Relaxed structures from a DFT study of interstitial C in In3AlAs4 (P-43m)

They can include metastable forms and reference structures, such as a clean host or a free molecule. Learned potentials proposed many of the starting structures, and made any amorphous part.

A periodic cell (Al6As24CIn18), relaxed in HSE06:
49
Lattice="-5.9727 -5.9727 5.9727 -5.9727 5.9727 5.9727 -5.9727 0 -11.9455" pbc="T T T"
In -9.071 0.019 -8.843
As -7.465 1.504 -7.39
As -10.565 -1.432 -7.253
Al -5.939 0.167 -5.99
In -9.025 3.085 -5.972
In -8.677 -2.706 -5.915
Al -12.029 0.033 -5.885
C -11.344 -4.658 -4.599
As -10.514 1.466 -4.544
As -7.249 -1.2 -4.431
In -12.011 -3.132 -3.186
In -5.937 -2.951 -2.986
In -3.038 0.022 -2.959
In -11.916 3.063 -3.035
In -9.005 0.06 -2.929
In -5.968 2.973 -2.944
In -15 0.042 -2.821
As -10.573 -1.513 -1.545
As -4.575 -1.395 -1.376
As -13.308 1.522 -1.449
As -7.439 1.473 -1.377
As -10.525 4.641 -1.443
As -7.331 -4.413 -1.31
Al -11.936 -0.013 -0.056
In -8.964 -2.858 0.032
In -9.004 3.048 0.021
Al -6.004 0.047 0.065
Al -0.331 0.07 0.18
As -15.597 0.951 0.829
As -10.472 -4.458 1.44
As -13.331 -1.447 1.444
As -10.531 1.432 1.416
As -1.635 -1.481 1.534
As -7.403 -1.382 1.517
As -4.591 1.48 1.507
As -7.453 4.555 1.486
In -9 0.034 3.037
In -6.002 -2.976 3.089
In -6.007 3.033 3.077
In -14.691 -0.018 3.184
As -7.545 -4.473 4.576
As -10.585 -1.383 4.582
As -7.461 1.455 4.601
As -4.713 4.653 4.682
In -9.04 -2.907 6.039
In -9.071 2.945 6.024
Al -11.975 0.018 6.071
As -7.502 -1.361 7.495
As -10.575 1.423 7.515

A periodic cell (Al6As24CIn18, charge +2), relaxed in DD-RSH-CAM:
49
Lattice="-5.9727 -5.9727 5.9727 -5.9727 5.9727 5.9727 -5.9727 0 -11.9455" pbc="T T T"
As -7.372 1.36 -7.543
As -10.591 -1.497 -7.311
In -8.739 -2.911 -6.117
Al -5.962 0.012 -6.04
In -8.715 2.905 -5.937
As -10.197 -4.737 -4.748
As -7.352 -1.387 -4.554
As -10.469 1.46 -4.629
As -4.599 1.47 -4.627
In -11.879 -3.174 -3.2
In -3.183 -0.038 -3.066
In -11.825 3.081 -3.103
In -8.962 0.01 -3.017
In -14.721 0.074 -3.035
In -5.926 2.95 -2.941
As -10.518 -1.529 -1.586
As -13.184 1.472 -1.503
As -10.463 4.576 -1.461
As -4.632 -1.41 -1.376
As -7.419 1.423 -1.433
As -16.254 -1.256 -1.229
Al -11.832 -0.038 -0.086
In -8.969 -2.946 -0.022
C -16.915 0.003 0.009
Al -0.903 0.003 0.004
In -8.953 2.972 0.006
Al -6.041 0.044 0.075
As -13.217 -1.442 1.397
As -10.505 1.415 1.411
As -7.417 -1.449 1.471
As -7.464 4.561 1.478
As -1.754 -1.566 1.571
As -4.709 1.557 1.577
In -6.017 -3.024 3.041
In -8.947 0.024 2.994
In -11.935 2.984 2.966
In -14.699 -0.113 3.051
In -3.211 0.03 3.061
In -6.067 3.184 3.21
As -7.769 -4.402 4.44
As -10.586 -1.337 4.539
As -13.348 1.482 4.578
As -7.45 1.459 4.616
Al -12.015 -0.004 6.021
Al -6.002 0.015 5.994
In -9.174 2.872 5.986
In -9.175 -2.891 6.05
As -7.379 -1.503 7.366
As -10.593 1.316 7.527

A periodic cell (Al6As24CIn18, charge +1, net moment 1 μB), relaxed in DD-RSH-CAM:
49
Lattice="-5.9727 -5.9727 5.9727 -5.9727 5.9727 5.9727 -5.9727 0 -11.9455" pbc="T T T"
As -7.358 1.356 -7.547
In -8.772 -2.915 -6.098
Al -5.954 0.001 -6.051
In -8.754 2.9 -5.974
As -10.15 -4.705 -4.741
As -7.352 -1.381 -4.564
As -10.46 1.446 -4.614
As -4.596 1.466 -4.629
In -11.849 -3.188 -3.216
In -3.183 -0.033 -3.066
In -11.833 3.077 -3.104
In -14.757 0.043 -3.019
In -8.96 0.001 -3.007
As -10.527 -1.525 -1.57
As -13.206 1.484 -1.52
As -10.449 4.561 -1.462
As -4.638 -1.41 -1.381
As -7.412 1.433 -1.437
As -16.2 -1.267 -1.242
Al -11.878 -0.038 -0.083
In -8.968 -2.944 -0.019
C -16.873 0.011 0.012
Al -0.844 -0.002 0
In -8.958 2.963 0.011
Al -6.041 0.05 0.077
As -13.251 -1.457 1.403
As -10.517 1.407 1.411
As -1.753 -1.57 1.545
As -7.418 -1.445 1.477
As -7.465 4.547 1.491
As -4.7 1.561 1.577
In -11.899 -3.004 3.014
In -14.744 -0.074 3.029
In -8.953 0.026 3.001
In -3.189 0.025 3.044
In -11.953 2.983 2.965
In -6.026 -3.035 3.06
In -6.024 3.203 3.236
As -7.782 -4.413 4.458
As -4.612 -1.478 4.613
As -10.592 -1.335 4.553
As -13.356 1.472 4.58
As -7.447 1.467 4.611
Al -12.028 0.002 6.032
Al -6.001 0.009 5.995
In -9.184 2.868 5.986
In -9.169 -2.881 6.058
As -7.373 -1.499 7.374
As -10.599 1.324 7.523

A periodic cell (Al6As24CIn18, net moment 2 μB), relaxed in DD-RSH-CAM:
49
Lattice="-5.9727 -5.9727 5.9727 -5.9727 5.9727 5.9727 -5.9727 0 -11.9455" pbc="T T T"
As -7.279 -1.296 -10.561
As -7.434 1.41 -7.463
In -8.96 -2.927 -6.085
Al -5.991 0.034 -5.995
In -8.974 2.978 -6.032
As -10.462 -4.49 -4.63
As -7.419 -1.41 -4.594
As -10.514 1.421 -4.592
As -4.578 1.466 -4.547
In -11.943 -3.033 -3.045
In -6.047 -3.009 -3.023
In -8.981 -0.013 -3.018
In -3.084 -0.038 -3.001
In -11.946 2.985 -3.047
In -14.677 -0.16 -2.838
As -10.575 -1.42 -1.477
As -7.437 1.429 -1.461
As -10.557 4.549 -1.459
As -4.633 -1.461 -1.431
As -13.268 1.451 -1.369
In -9.022 -2.971 -0.06
Al -11.918 -0.007 0.04
Al -6.024 0.013 -0.01
In -9.031 2.949 -0.04
As -13.397 -1.449 1.393
As -7.515 -1.374 1.385
As -4.546 1.418 1.374
As -7.525 4.497 1.412
As -10.53 1.419 1.459
In -6.192 -3.095 2.813
In -14.998 -0.035 2.904
In -3.024 -0.044 2.937
In -5.975 2.995 2.885
In -11.967 -2.946 3.006
In -9.024 0.001 3.041
As -4.642 -1.507 4.396
As -13.509 1.43 4.449
As -7.493 -4.564 4.52
As -7.352 1.424 4.473
As -10.632 -1.339 4.621
In -8.73 3.195 5.794
Al -5.913 -5.869 5.901
In -9.023 -2.95 5.922
Al -5.93 -0.012 5.902
Al -12.184 0.098 6.022
C -11.42 1.366 7.239
As -7.354 -1.472 7.314
As -9.732 1.852 7.796
As -10.536 -1.423 10.454

A periodic cell (Al6As24CIn18, charge -1, net moment 1 μB), relaxed in DD-RSH-CAM:
49
Lattice="-5.9727 -5.9727 5.9727 -5.9727 5.9727 5.9727 -5.9727 0 -11.9455" pbc="T T T"
In -8.825 0.009 -9.037
As -7.35 1.51 -7.471
In -9.16 2.864 -6.122
In -9.04 -2.905 -5.922
Al -6.008 0.13 -5.93
C -10.644 1.428 -5.586
As -13.256 4.522 -4.615
As -10.571 -4.498 -4.535
As -7.461 -1.313 -4.524
As -4.557 1.466 -4.465
As -11.006 0.968 -3.783
In -14.808 0.098 -3.1
In -5.988 -2.895 -3.026
In -11.948 -2.83 -3.044
In -2.954 0.022 -2.981
In -11.911 3.15 -2.785
In -8.842 0.065 -2.746
As -4.516 -1.4 -1.434
As -13.455 1.528 -1.355
As -10.519 -1.438 -1.337
As -7.291 1.529 -1.294
As -10.483 4.726 -1.319
In -8.976 -3.028 0.022
Al -12.078 -0.028 -0.014
Al -5.89 0.034 0.044
In -9.001 3.021 0.016
As -13.545 -1.526 1.359
As -7.389 -1.425 1.379
As -10.627 1.448 1.367
As -4.442 1.484 1.417
As -7.399 4.616 1.359
In -9.026 0.016 2.848
In -5.943 -3.023 2.88
In -14.938 0.042 2.935
In -5.925 3.088 2.892
In -11.991 -2.904 2.969
As -7.472 1.507 4.29
As -4.478 -1.463 4.351
As -7.372 -4.502 4.511
As -10.496 -1.403 4.492
As -13.375 1.479 4.481
Al -5.864 0.161 5.555
Al -11.934 0.037 5.875
In -8.892 2.994 5.908
In -8.88 -2.898 5.963
As -7.259 -1.253 7.221
As -10.48 1.437 7.288
As -10.449 -1.308 10.376
Al -11.891 0.033 11.865

A periodic cell (Al6As24CIn18, charge +4), relaxed in DD-RSH-CAM:
49
Lattice="-5.9727 -5.9727 5.9727 -5.9727 5.9727 5.9727 -5.9727 0 -11.9455" pbc="T T T"
As -7.398 1.41 -7.405
In -9.07 2.942 -6.068
In -9.006 -2.665 -5.996
Al -6.001 0.065 -5.896
As -10.108 -4.849 -4.821
As -4.523 1.477 -4.556
As -7.351 -1.395 -4.495
As -10.523 1.408 -4.494
In -11.76 3.293 -3.256
In -8.885 0.049 -2.992
In -2.992 -0.004 -2.964
In -12.131 -2.715 -2.73
In -5.731 2.794 -2.706
As -4.565 -1.437 -1.459
As -10.323 -1.454 -1.434
As -7.431 1.427 -1.362
As -10.642 4.452 -1.254
As -13.582 1.181 -1.066
Al -11.656 -0.031 0.001
Al -5.952 -0.037 -0.01
In -8.848 -2.995 0.07
In -8.923 2.98 0.089
C -14.486 0.346 0.391
As -13.584 -1.109 1.243
As -1.497 -1.335 1.353
As -4.553 1.439 1.363
As -7.41 4.59 1.434
As -7.349 -1.415 1.455
As -10.449 1.425 1.499
In -3.025 0.072 2.939
In -6.062 2.903 2.875
In -5.962 -3.005 2.969
In -8.898 -0.025 3.006
In -11.931 2.955 2.984
In -14.99 -0.039 3.353
As -4.633 4.431 4.421
As -7.392 -4.518 4.52
As -4.617 -1.323 4.465
As -7.417 1.451 4.545
As -10.48 -1.363 4.586
As -13.306 1.436 4.602
Al -5.993 5.903 5.807
Al -5.983 0.078 5.945
In -8.976 2.997 5.924
In -8.942 -3 5.967
Al -11.913 0.012 6.038
As -7.356 -1.415 7.351
As -10.472 1.461 7.408
In -9.049 -0.108 8.894

A periodic cell (Al6As24CIn18, charge -2), relaxed in DD-RSH-CAM:
49
Lattice="-5.9727 -5.9727 5.9727 -5.9727 5.9727 5.9727 -5.9727 0 -11.9455" pbc="T T T"
As -7.444 1.501 -7.464
In -9.156 -2.885 -6.083
Al -5.996 0.064 -6.072
In -8.957 3.04 -5.927
As -7.549 -1.282 -4.731
As -10.512 -4.581 -4.596
As -10.597 1.481 -4.597
In -11.952 -2.988 -3.092
In -6.37 -2.921 -3.059
In -3.033 0.01 -3.072
In -11.981 3.11 -3.059
In -9.043 0.063 -3.044
In -14.695 -0.076 -2.775
C -7.84 -3.992 -1.835
As -4.69 -1.402 -1.578
As -10.716 -1.267 -1.519
As -7.463 1.478 -1.496
As -10.473 4.645 -1.5
As -13.331 1.595 -1.341
In -9.064 -2.913 -0.358
Al -6.029 0.034 -0.069
In -9.055 2.977 -0.009
Al -11.995 0.102 0.067
As -10.481 -4.49 1.27
As -7.565 -1.359 1.272
As -1.558 -1.43 1.318
As -4.556 1.417 1.385
As -13.424 -1.314 1.509
As -10.638 1.528 1.526
As -7.426 4.413 1.476
In -6.143 -3.158 2.564
In -11.94 -3.003 2.889
In -3.038 -0.02 2.983
In -9 0.051 2.96
In -5.996 2.891 3.017
In -14.793 0.326 3.149
As -4.764 -1.475 4.333
As -7.366 -4.585 4.423
As -10.448 -1.547 4.481
As -4.548 4.516 4.536
As -7.476 1.426 4.583
As -12.438 1.769 5.56
In -8.913 -3.088 5.893
Al -6.001 -0.021 5.912
In -9.221 2.923 5.884
Al -6.001 5.956 5.934
Al -11.678 -0.308 6.211
As -7.423 -1.452 7.339
As -10.251 1.236 7.601

A periodic cell (Al6As24CIn18, charge +3, net moment 1 μB), relaxed in DD-RSH-CAM:
49
Lattice="-5.9727 -5.9727 5.9727 -5.9727 5.9727 5.9727 -5.9727 0 -11.9455" pbc="T T T"
In -8.843 0.08 -9.017
As -10.386 4.271 -7.511
As -10.482 -1.284 -7.419
As -7.259 1.381 -7.409
In -8.802 -2.739 -6.089
C -11.941 -4.823 -5.954
Al -11.945 0.075 -5.964
Al -11.947 5.171 -5.96
Al -5.847 0.016 -5.9
In -8.858 2.836 -5.943
As -10.686 -4.244 -4.718
As -13.405 -1.287 -4.508
As -7.341 -1.344 -4.482
As -10.49 1.406 -4.506
As -4.451 1.444 -4.424
As -13.5 4.253 -4.412
In -5.987 2.997 -2.97
In -12.063 -2.753 -2.854
In -8.937 0.027 -2.93
In -2.904 -0.041 -2.878
In -11.904 2.862 -2.874
As -10.47 -1.383 -1.351
As -4.518 -1.445 -1.387
As -7.388 1.468 -1.403
As -10.521 4.563 -1.448
As -13.421 1.389 -1.341
In -8.954 -3.033 0.004
Al -5.968 0.004 -0.04
In -8.955 3.022 0.002
Al -11.948 0.001 0.061
As -13.392 -1.451 1.408
As -7.441 -1.387 1.37
As -4.487 1.388 1.359
As -10.521 1.471 1.411
As -7.384 4.558 1.458
In -5.843 -2.753 2.867
In -15.012 -0.031 2.88
In -8.976 0.031 2.938
In -5.997 2.867 2.894
In -11.917 3.001 2.981
As -13.457 1.446 4.431
As -10.57 -1.341 4.493
As -7.418 1.407 4.517
As -7.218 -4.248 4.753
Al -12.065 0.017 5.91
In -9.055 2.83 5.953
In -9.114 -2.738 6.102
As -10.656 1.381 7.421
In -9.064 0.085 9.027

A periodic cell (Al6As24CIn18), relaxed in DD-RSH-CAM:
49
Lattice="-5.9727 -5.9727 5.9727 -5.9727 5.9727 5.9727 -5.9727 0 -11.9455" pbc="T T T"
In -9.074 0.019 -8.839
As -7.461 1.503 -7.39
As -10.57 -1.433 -7.245
Al -5.937 0.17 -5.991
In -9.024 3.088 -5.974
In -8.676 -2.705 -5.91
Al -12.03 0.033 -5.884
C -11.345 -4.661 -4.605
As -10.514 1.462 -4.55
As -7.243 -1.191 -4.43
In -12.007 -3.134 -3.188
In -5.937 -2.953 -2.989
In -3.038 0.02 -2.959
In -11.912 3.064 -3.037
In -9.006 0.06 -2.928
In -5.968 2.97 -2.944
In -14.999 0.042 -2.815
As -10.578 -1.514 -1.545
As -4.579 -1.393 -1.374
As -13.304 1.522 -1.445
As -7.438 1.471 -1.373
As -10.528 4.647 -1.443
As -7.326 -4.413 -1.303
Al -11.938 -0.016 -0.058
In -8.963 -2.855 0.032
In -9.008 3.049 0.02
Al -6.004 0.048 0.065
Al -0.334 0.067 0.178
As -15.599 0.946 0.824
As -10.471 -4.459 1.436
As -13.329 -1.444 1.444
As -10.536 1.426 1.41
As -1.636 -1.48 1.535
As -7.398 -1.378 1.516
As -4.592 1.478 1.504
As -7.45 4.556 1.483
In -9.001 0.034 3.037
In -6 -2.977 3.089
In -6.007 3.032 3.077
In -14.693 -0.009 3.182
As -7.543 -4.474 4.578
As -10.59 -1.38 4.583
As -7.458 1.452 4.603
As -4.718 4.657 4.686
In -9.041 -2.905 6.039
In -9.072 2.943 6.022
Al -11.975 0.017 6.073
As -7.499 -1.358 7.496
As -10.575 1.417 7.515

A periodic cell (Al6As24CIn18, charge +1, net moment 1 μB), relaxed in HSE06:
49
Lattice="-5.9727 -5.9727 5.9727 -5.9727 5.9727 5.9727 -5.9727 0 -11.9455" pbc="T T T"
As -7.353 -1.383 -10.535
As -7.415 1.43 -7.408
In -8.97 -2.946 -5.993
In -8.956 2.966 -5.961
Al -6.037 0.049 -5.895
As -10.564 -4.508 -4.62
As -13.25 -1.457 -4.566
As -10.514 1.41 -4.559
As -7.425 -1.444 -4.496
As -4.693 1.561 -4.395
In -11.905 -3.007 -2.957
In -8.953 0.029 -2.97
In -11.952 2.982 -3.008
In -6.023 -3.026 -2.922
In -14.746 -0.074 -2.944
In -3.183 0.022 -2.929
As -7.773 -4.41 -1.523
As -16.424 -1.414 -1.464
As -4.607 -1.48 -1.362
As -10.587 -1.343 -1.425
As -13.356 1.474 -1.394
As -7.447 1.471 -1.361
As -10.61 4.558 -1.384
Al -5.999 0.009 0.02
In -9.178 2.875 0.013
In -9.162 -2.886 0.08
Al -12.023 0.001 0.055
As -7.376 -1.498 1.402
As -4.488 1.448 1.36
As -13.436 -1.424 1.491
As -10.595 1.331 1.544
As -7.72 4.402 1.547
In -5.885 -3.18 2.766
In -15.124 -0.036 2.913
In -5.864 3.067 2.875
In -8.792 0.042 2.952
In -2.985 0.002 2.962
In -12 -2.777 3.228
As -7.363 -4.612 4.404
As -4.55 -1.524 4.399
As -7.241 1.481 4.455
As -10.234 -1.269 4.728
Al -5.903 -0.037 5.89
In -8.776 3.053 5.854
In -8.758 -3.067 5.975
Al -12.792 -0.003 5.969
C -10.905 0.01 5.984
As -10.162 1.268 7.21
Al -11.925 0.004 11.871

A periodic cell (Al6As24CIn18, charge +1, net moment 1 μB), relaxed in DD-RSH-CAM:
49
Lattice="-5.9727 -5.9727 5.9727 -5.9727 5.9727 5.9727 -5.9727 0 -11.9455" pbc="T T T"
As -7.352 -1.381 -10.537
As -7.412 1.433 -7.41
In -8.968 -2.944 -5.992
In -8.958 2.963 -5.961
Al -6.041 0.05 -5.895
As -10.569 -4.507 -4.629
As -13.251 -1.457 -4.569
As -10.517 1.407 -4.561
As -7.418 -1.445 -4.495
As -4.701 1.561 -4.396
In -11.899 -3.004 -2.959
In -8.953 0.026 -2.972
In -11.953 2.983 -3.008
In -6.026 -3.035 -2.913
In -14.744 -0.074 -2.944
In -3.189 0.025 -2.928
As -7.782 -4.413 -1.514
As -16.422 -1.412 -1.462
As -4.612 -1.478 -1.36
As -10.592 -1.335 -1.42
As -13.356 1.472 -1.392
As -7.447 1.467 -1.362
As -10.61 4.563 -1.381
Al -6.001 0.009 0.022
In -9.185 2.868 0.014
In -9.169 -2.881 0.085
Al -12.028 0.002 0.06
As -7.373 -1.499 1.401
As -4.487 1.446 1.359
As -13.438 -1.426 1.491
As -7.725 4.403 1.545
As -10.599 1.324 1.551
In -5.876 -3.188 2.756
In -15.129 -0.033 2.907
In -5.86 3.077 2.868
In -8.785 0.043 2.954
In -2.987 0.001 2.966
In -11.997 -2.769 3.236
As -7.358 -4.617 4.399
As -4.554 -1.525 4.403
As -7.233 1.484 4.453
As -10.227 -1.267 4.731
In -8.772 3.058 5.848
Al -5.906 -0.038 5.889
In -8.754 -3.073 5.972
Al -12.789 -0.002 5.972
C -10.9 0.011 5.985
As -10.15 1.268 7.205
Al -11.927 0.001 11.867
